Relaxed structures: amorphous Si50Al31La19 oxide

A learned potential made each cell by melting and quenching, and DFT then relaxed it at 0 K.

A cell of the glass, with its volume free (Al11La7O63Si18), relaxed in r2SCAN+rVV10:
99
Lattice="11.0344 0 0 0 11.0344 0 0 0 11.0344" pbc="T T T"
Al 5.208 1.726 0.064
O 3.07 9.901 0.075
O 4.589 3.357 0.2
La 10.91 4.734 0.187
O 0.428 0.724 0.33
O 9.268 10.213 0.313
Si 3.779 8.426 0.353
O 4.531 5.87 0.758
Al 7.116 8.697 0.814
Si 8.011 2.399 0.878
O 5.284 8.748 1.048
Si 10.175 0.207 1.138
O 8.164 7.449 1.303
O 9.176 1.462 1.505
O 4.827 1.14 1.635
O 3.091 7.811 1.697
La 2.723 3.051 1.912
O 9.926 5.657 2.021
O 0.444 3.297 2.071
O 7.239 2.971 2.186
Al 3.865 6.157 2.308
Si 8.842 6.677 2.521
O 6.935 9.476 2.549
O 10.584 10.505 2.513
O 2.173 5.513 2.566
Si 5.385 8.955 2.688
O 2.516 0.915 2.856
Al 4.224 0.611 3.159
O 4.509 4.716 3.236
O 5.241 7.378 3.249
La 1.67 9.887 3.414
O 4.289 9.873 3.357
O 7.622 6.105 3.493
Al 10.745 3.33 3.646
O 9.519 7.743 3.631
Si 7.723 2.824 3.717
O 9.059 3.572 4.042
Si 1.506 5.732 4.027
O 1.06 7.33 4.139
La 8.809 10.204 4.074
O 7.639 1.255 4.284
Si 6.442 6.856 4.298
O 0.014 1.713 4.405
O 0.298 4.783 4.423
O 4.771 1.13 4.721
O 6.564 3.335 4.789
Al 5.141 4.435 4.81
Si 10.654 7.735 4.843
O 6.875 8.272 4.984
O 2.227 2.872 5.097
O 10.76 9.33 5.115
O 2.668 5.499 5.162
Si 1.314 1.517 5.32
O 2.143 0.129 5.351
Al 6.249 1.633 5.38
O 5.939 5.866 5.429
Si 2.734 4.129 6.058
O 10.355 6.851 6.138
O 4.306 3.714 6.171
O 7.757 9.912 6.51
La 8.633 5.154 6.658
Si 6.905 8.412 6.67
O 9.626 0.764 6.86
O 1.009 1.661 6.945
O 9.954 3.386 7.003
O 6.151 1.359 7.054
O 7.818 7.263 7.245
La 3.759 1.029 7.325
O 5.421 8.567 7.251
Si 10.552 2.019 7.493
O 2.068 4.308 7.487
Si 8.75 10.664 7.561
O 2.655 7.16 7.779
Al 3.994 8.228 8.235
La 0.228 7.642 8.32
O 3.342 9.916 8.358
O 9.49 9.544 8.469
O 7.422 3.257 8.616
Al 2.542 5.576 8.644
Al 6.681 1.654 8.745
O 7.919 0.335 8.806
O 10.716 1.876 9.125
O 9.01 5.323 9.125
O 4.051 5.058 9.294
O 2.139 0.77 9.45
O 5.037 1.319 9.376
O 1.021 9.325 9.532
O 1.085 5.94 9.616
Si 7.868 4.363 9.723
Si 2.352 10.171 9.654
O 4.069 7.835 9.947
Al 8.464 9.988 9.867
Si 0.952 1.667 10.143
O 7.103 9.075 10.21
O 6.525 5.006 10.342
Si 4.912 4.85 10.622
O 1.555 3.037 10.685
O 6.988 1.667 10.911
O 8.662 3.603 11.018

A cell of the glass, with its volume free (Al11La7O63Si18), relaxed in r2SCAN+rVV10:
99
Lattice="11.1171 0 0 0 11.1171 0 0 0 11.1171" pbc="T T T"
O 1.263 10.393 0.013
O 0.594 5.46 0.461
O 4.644 7.42 0.538
La 6.945 7.814 0.458
Al 2.65 2.51 0.594
O 9.799 3.662 0.612
O 9.082 0.275 0.676
O 8.713 6.202 1
O 1.997 7.552 1.323
O 3.188 3.977 1.389
O 3.535 10.079 1.461
Si 2.035 10.772 1.451
O 2.267 1.213 1.617
Si 8.893 4.656 1.554
Al 3.548 8.323 1.558
O 7.538 3.818 1.778
La 10.95 7.077 1.993
Si 8.653 10.813 2.118
O 7.029 0.041 2.158
O 8.969 9.161 2.332
O 6.415 8.491 2.621
O 1.104 10.188 2.637
O 5.244 2.906 2.785
Si 3.952 3.871 2.818
O 9.779 4.913 2.912
O 4.332 5.436 3.096
O 9.456 0.412 3.349
Al 6.836 3.376 3.313
O 3.948 8.223 3.277
Al 7.87 8.429 3.56
La 5.328 10.31 3.589
O 2.937 3.136 3.854
Si 4.066 6.765 3.995
O 7.722 2.179 4.201
O 2.968 0.378 4.297
Al 1.49 10.465 4.303
O 6.927 4.718 4.402
O 11.111 6.683 4.422
O 8.046 6.953 4.449
Si 9.032 1.373 4.59
O 2.58 6.56 4.554
O 7.48 9.61 4.765
Si 3.148 1.899 4.895
O 10.258 2.36 5.039
O 5.339 6.901 4.983
O 1.305 8.88 5.034
Si 6.76 6.133 5.137
La 9.62 4.978 5.159
Si 1.282 7.272 5.192
O 0.604 0.01 5.704
O 4.502 2.033 5.702
O 8.834 0.422 5.942
O 1.944 2.238 5.972
Si 7.638 10.454 6.122
O 6.233 0.095 6.189
Al 0.282 1.644 6.184
O 3.196 4.949 6.585
O 7.127 5.944 6.66
O 1.366 6.95 6.779
Al 0.897 9.735 6.847
Al 5.678 1.608 6.893
O 0.532 4.134 6.913
O 10.428 8.993 6.896
O 2.663 9.632 7.011
O 6.818 2.857 7.116
Al 2.269 3.612 7.111
O 9.13 3.785 7.423
Si 2.663 6.183 7.477
O 7.875 9.48 7.466
O 3.841 7.285 7.645
O 10.907 1.911 7.888
Si 10.623 3.534 8.005
O 9.119 6.986 8.012
Si 9.386 8.56 8.014
Si 3.646 8.854 8.001
O 5.069 9.535 8.065
Si 7.764 3.314 8.311
Al 7.547 6.232 8.312
O 2.929 2.77 8.445
O 5.222 1.336 8.589
O 0.759 10.39 8.584
Al 6.567 9.235 8.797
O 2.201 5.604 8.895
O 7.363 4.67 9.104
Si 3.793 1.7 9.231
O 6.768 7.536 9.214
O 8.125 2.056 9.337
O 10.687 4.229 9.418
O 2.962 0.348 9.489
O 2.82 8.859 9.482
O 9.463 9.265 9.456
Si 1.965 10.236 9.648
La 10.028 0.342 9.742
O 6.758 10.132 10.29
O 4.132 2.193 10.76
O 1.173 2.929 10.914
La 6.604 1.145 10.982
Si 0.042 4.073 10.957
La 2.905 5.927 10.963

A cell of the glass, with its volume free (Al11La7O63Si18), relaxed in r2SCAN+rVV10:
99
Lattice="10.9839 0 0 0 10.9839 0 0 0 10.9839" pbc="T T T"
Al 2.584 8.522 0.192
O 0.801 9.145 0.184
Al 5.11 2.307 0.339
O 9.407 4.558 0.313
O 8.36 2.125 0.401
Al 10.913 5.254 0.719
O 9.097 8.694 0.731
Al 3.71 0.118 0.782
O 3.425 1.894 0.772
La 6.433 9.789 1.158
Al 10.671 8.372 1.432
Si 5.677 6.081 1.559
O 0.236 6.733 1.569
Al 0.877 0.772 1.735
O 0.834 4.109 1.747
O 5.822 2.771 1.838
O 2.204 10.622 1.755
O 2.855 8.158 1.934
Si 8.712 1.74 1.954
O 10.193 1.178 2.074
O 6.925 5.172 2.094
O 4.253 5.539 2.06
O 5.939 7.598 2.158
O 7.669 0.55 2.435
O 4.541 10.698 2.387
Si 6.759 3.721 2.774
O 1.602 1.833 2.909
O 8.245 3.013 2.892
La 2.37 6.219 3.05
O 10.745 9.147 2.977
Al 3.191 9.608 2.964
Si 1.082 3.321 3.172
La 4.047 2.11 3.639
O 6.88 9.636 3.787
O 2.356 4.037 3.857
Al 6.169 8.052 3.883
Si 7.23 0.211 4.04
O 10.805 3.292 4.202
O 5.965 3.811 4.17
O 4.39 8.583 4.309
O 1.99 9.83 4.276
Si 0.494 9.208 4.381
O 7.47 7.05 4.457
O 6.05 1.156 4.57
O 8.488 0.549 4.99
O 0.681 7.685 5.044
O 9.605 5.355 5.089
O 3.233 1.294 5.644
Si 10.43 4.044 5.578
Si 8.369 6.322 5.559
O 10.767 10.029 5.575
O 2.408 6.067 5.809
Si 4.274 8.593 6.001
La 6.803 3.002 6.171
O 3.653 3.824 6.341
O 4.985 7.178 6.251
Al 9.387 10.843 6.285
Si 1.574 7.35 6.37
O 0.819 4.172 6.455
O 7.328 5.441 6.465
O 9.122 7.394 6.533
O 2.681 8.526 6.526
O 9.39 3.253 6.57
Si 2.368 4.685 6.681
O 4.803 9.884 6.762
La 1.771 10.966 6.793
Al 3.742 2.229 7.035
O 10.418 0.983 7.278
Al 6.105 6.432 7.324
O 8.357 9.819 7.25
O 5.343 1.926 7.56
Si 8.432 8.26 7.712
O 7.937 1.519 7.782
Si 9.412 2.136 7.823
O 0.926 7.012 7.821
O 6.936 7.783 8.022
O 2.505 1.945 8.233
O 2.462 5.043 8.301
O 5.48 5.259 8.39
La 6.153 10.883 8.387
O 1.443 10.199 8.874
Si 1.636 6.236 9.124
O 9.322 8.146 9.077
O 9.698 2.913 9.225
O 7.266 3.964 9.852
Si 5.823 4.769 9.856
O 2.509 7.208 10.025
O 9.938 10.537 9.965
La 2.114 3.013 10.111
O 0.775 5.272 10.127
O 7.438 9.776 10.062
Si 0.565 10.484 10.147
Si 8.955 9.264 10.204
O 4.707 3.652 10.284
Si 8.683 3.429 10.45
O 5.467 0.675 10.834
O 3.864 9.638 10.807
O 0.93 0.923 10.907
O 5.817 6.025 10.911

A cell of the glass, with its volume free (Al11La7O63Si18), relaxed in r2SCAN+rVV10:
99
Lattice="11.0598 0 0 0 11.0598 0 0 0 11.0598" pbc="T T T"
O 4.246 3.272 0.293
O 5.642 8.166 0.541
O 3.314 9.263 0.457
La 9.697 9.552 0.545
Si 4.026 7.839 0.595
La 6.421 3.909 0.975
O 0.986 8.166 1.056
Al 1.78 9.895 1.087
O 1.053 5.682 1.175
Si 9.656 2.449 1.321
Al 6.467 9.532 1.403
O 2.768 0.385 1.466
La 2.129 3.049 1.503
O 10.881 3.434 1.485
O 5.397 10.901 1.652
O 9.982 0.903 1.802
O 3.5 7.089 1.926
O 8.423 3.041 2.202
Al 1.788 6.969 2.156
O 7.975 9.213 2.303
O 6.566 5.639 2.406
O 0.591 10.124 2.443
Si 4.04 0.251 2.47
O 4.137 1.796 2.942
Si 10.997 0.374 3.066
La 10.312 5.15 3.053
O 1.023 1.563 3.359
O 1.255 4.062 3.64
O 5.898 8.772 3.574
O 6.496 2.539 3.714
O 1 6.888 3.71
O 3.85 10.304 3.741
Si 7.553 8.752 3.819
O 4.337 4.097 3.922
Si 6.989 5.855 3.945
Al 8.2 2.944 4.038
Si 4.937 2.613 4.133
O 7.98 7.207 4.057
O 10.052 3.062 4.193
O 8.085 4.706 4.319
O 10.161 0.157 4.379
Si 0.601 2.793 4.427
Si 4.742 9.271 4.632
O 7.967 9.792 4.907
O 5.853 6.012 5.12
O 3.795 8.081 5.206
Al 4.249 5.126 5.334
Si 1.267 6.506 5.282
Al 8.897 0.042 5.518
O 2.596 5.665 5.523
O 8.326 1.803 5.62
O 4.586 1.99 5.559
O 10.897 5.748 5.667
O 1.024 2.511 5.919
O 5.503 9.845 5.948
O 1.403 7.871 6.201
Si 2.939 8.21 6.623
O 8.975 4.18 6.75
O 4.668 4.385 6.876
Si 8.265 2.733 6.977
Si 10.196 5.244 7.098
Al 5.058 2.481 7.171
O 3.29 9.695 7.168
O 9.162 10.721 7.151
O 6.74 3.08 7.281
Si 4.85 10.211 7.413
O 5.21 0.673 7.739
La 6.613 5.524 7.669
O 9.326 6.439 7.751
O 3.431 7.136 7.76
La 1.727 2.993 7.999
O 0.22 4.626 8.062
O 8.885 2.15 8.329
O 0.277 0.35 8.501
Si 9.916 10.603 8.521
O 4.127 2.622 8.706
O 5.385 9.442 8.772
Al 9.172 7.473 9.134
O 9.92 9.074 9.071
O 2.922 4.903 9.212
Si 2.825 6.521 9.157
O 7.401 7.442 9.179
O 2.755 0.2 9.303
O 1.35 7.016 9.497
Al 4.349 4.011 9.728
O 5.93 4.765 9.745
O 9.112 0.212 9.832
Si 1.287 0.533 9.805
Si 8.368 1.674 9.795
Al 6.423 8.64 9.928
La 4.71 0.688 10.189
O 6.837 1.794 10.215
O 1.293 2.081 10.321
O 3.897 6.955 10.307
O 9.833 7.107 10.754
O 9.16 2.597 10.859
O 7.305 9.797 10.922
O 0.709 10.541 10.894
Al 0.489 6.833 10.98

A cell of the glass, with its volume free (Al12La6O63Si18), relaxed in r2SCAN+rVV10:
99
Lattice="10.9536 0 0 0 10.9536 0 0 0 10.9536" pbc="T T T"
O 6.216 6.02 0.41
O 6.931 8.543 0.404
Al 5.412 9.377 0.61
O 3.875 4.186 0.707
La 8.653 4.318 0.665
O 10.544 5.827 0.669
O 9.793 8.286 0.922
O 5.204 0.1 0.974
O 8.98 1.624 0.995
O 2.168 8.776 1.104
O 0.679 0.979 1.193
Si 3.216 7.565 1.389
Si 10.374 1.867 1.85
O 3.705 2 1.849
O 4.646 8.289 1.809
O 10.531 3.463 1.863
Si 4.757 0.882 2.322
Al 3.638 3.732 2.365
O 2.868 6.359 2.374
O 7.501 3.993 2.523
Al 9.828 8.024 2.645
O 6.05 1.683 2.921
La 0.726 5.558 2.882
O 10.345 1.13 3.245
O 0.536 7.928 3.197
O 9.397 9.608 3.171
La 1.133 10.095 3.161
O 2.219 3.79 3.342
O 5.047 4.162 3.316
La 6.341 7.112 3.324
Si 6.368 3.228 3.351
O 6.701 9.742 3.362
O 4.064 10.831 3.378
O 9.05 6.665 3.468
Si 8.157 9.766 4.177
Al 5.294 10.102 4.368
O 8.43 0.23 4.935
O 6.865 3.032 4.919
Al 10.145 1.227 4.981
Al 1.89 3.359 4.991
O 4.88 8.517 4.993
O 0.275 2.744 5.123
O 7.958 8.432 5.058
O 6.898 6.123 5.181
O 0.297 10.84 5.283
Al 8.711 6.784 5.357
O 5.889 0.273 5.57
O 1.323 4.955 5.636
O 2.723 7.143 5.59
O 3.152 2.381 5.696
O 2.754 9.787 5.723
Al 7.503 1.526 5.764
Al 7.101 4.552 5.892
O 8.881 4.924 5.905
O 9.072 2.268 5.986
Si 3.593 8.431 5.981
Al 10.111 3.686 6.182
Si 2.058 6.04 6.604
O 9.902 7.286 6.571
Al 1.35 10.469 6.582
O 5.798 4.253 6.986
Si 5.871 0.267 7.212
Si 3.2 1.714 7.159
O 3.355 5.361 7.306
O 1.858 0.917 7.484
O 6.981 1.377 7.462
O 4.065 8.315 7.592
O 4.371 0.652 7.667
O 1.152 6.765 7.69
O 0.899 9.181 7.655
O 10.704 3.555 7.805
Si 10.726 7.916 7.807
O 6.242 9.77 7.814
Si 4.482 4.371 7.866
O 10.099 0.837 8.098
O 3.625 2.949 8.166
O 9.474 9.105 8.296
Si 5.35 8.67 8.572
Si 10.384 2.329 8.741
O 6.253 7.397 9.03
Si 9.73 10.484 9.034
O 4.926 4.672 9.369
O 10.885 7.54 9.523
O 9.019 2.648 9.639
La 2.199 8.836 9.681
O 8.427 0.018 9.913
O 0.618 2.153 9.853
O 4.676 9.293 9.92
O 0.127 10.458 10.047
O 2.589 0.363 10.348
O 8.495 6.597 10.289
La 4.412 2.123 10.419
Si 8.17 1.494 10.514
Si 6.983 7.191 10.494
Si 1.066 0.77 10.566
O 6.721 2.126 10.673
Al 4.572 5.517 10.817
O 3.494 6.919 10.821
Si 10.007 7.125 10.811

A cell of the glass, with its volume free (Al11La7O63Si18), relaxed in r2SCAN+rVV10:
99
Lattice="11.0191 0 0 0 11.0191 0 0 0 11.0191" pbc="T T T"
O 4.812 10.619 0.432
Al 8.416 0.84 0.536
O 5.997 8.193 0.591
O 9.812 10.697 0.579
O 2.717 8.091 0.729
O 9.618 5.625 0.849
O 1.566 0.529 0.946
O 2.764 4.442 0.89
Si 5.859 9.684 1.209
O 7.33 10.462 1.399
Al 6.773 2.629 1.527
O 6.728 4.339 1.519
O 9.225 8.248 1.65
Si 10.002 9.659 1.823
O 8.379 1.878 2.043
La 6.942 6.388 2.011
Al 10.112 6.773 2.047
Al 1.771 8.088 2.137
O 0.492 9.302 2.172
O 0.796 6.618 2.323
Si 1.529 1.09 2.42
O 5.48 1.937 2.46
O 2.757 2.167 2.576
O 0.158 1.963 2.732
La 1.475 4.335 2.718
O 5.59 9.635 2.827
O 9.316 10.549 3.099
Al 9.576 1.356 3.188
Si 4.225 2.392 3.318
O 9.094 6.177 3.339
Al 7.476 10.062 3.267
O 4.212 4.033 3.452
O 2.662 8.641 3.595
O 1.602 0.156 3.76
O 5.168 6.552 3.871
O 7.456 8.449 4.084
Si 4.24 5.341 4.405
O 2.67 5.791 4.434
Si 1.898 9.758 4.48
O 4.087 1.684 4.732
O 7.097 10.994 4.696
O 9.355 1.87 4.835
Si 9.349 5.587 4.822
La 5.011 8.768 4.82
O 8.347 4.286 4.876
O 10.917 5.236 4.932
O 0.549 9.214 5.191
O 1.685 3.455 5.403
Al 1.505 5.17 5.638
Al 8.138 8.115 5.643
O 3.008 10.129 5.617
Si 8.395 2.897 5.681
O 6.877 2.296 5.924
O 4.779 4.933 5.887
O 8.885 6.624 5.938
Al 3.686 0.682 6.047
Si 6.684 0.66 6.071
O 9.18 9.45 6.269
O 5.245 0.084 6.485
La 0.328 2.062 6.461
Si 10.806 9.466 6.598
O 6.92 8.473 6.924
O 9.093 2.968 7.124
O 1.914 5.991 7.064
O 0.172 10.835 7.346
O 7.588 0.364 7.44
O 2.793 1.409 7.406
Si 5.147 4.621 7.41
O 11.013 8.188 7.575
Al 7.992 9.703 7.686
O 4.743 3.102 7.855
O 6.634 4.81 7.931
O 4.237 5.617 8.345
Si 2.659 6.137 8.444
Si 3.674 2.109 8.576
O 0.268 2.542 8.705
La 7.327 2.666 8.781
O 2.975 7.619 8.953
O 8.984 9.155 9.019
Si 10.341 8.225 9.059
O 5.534 9.589 9.139
O 4.695 1.071 9.271
La 5.926 7.38 9.273
O 1.871 5.251 9.538
O 10.011 6.721 9.489
O 2.79 2.799 9.73
O 9.251 4.24 9.689
O 2.9 10.205 9.702
Si 10.39 3.088 9.922
Si 4.49 10.579 9.859
La 0.621 0.31 9.96
O 0.499 8.867 10.006
Al 2.278 8.602 10.198
O 9.521 1.77 10.326
Si 9.068 5.745 10.371
O 7.544 6.231 10.391
Si 2.06 4.018 10.562
O 7.02 1.82 10.939
O 0.525 3.524 11.016
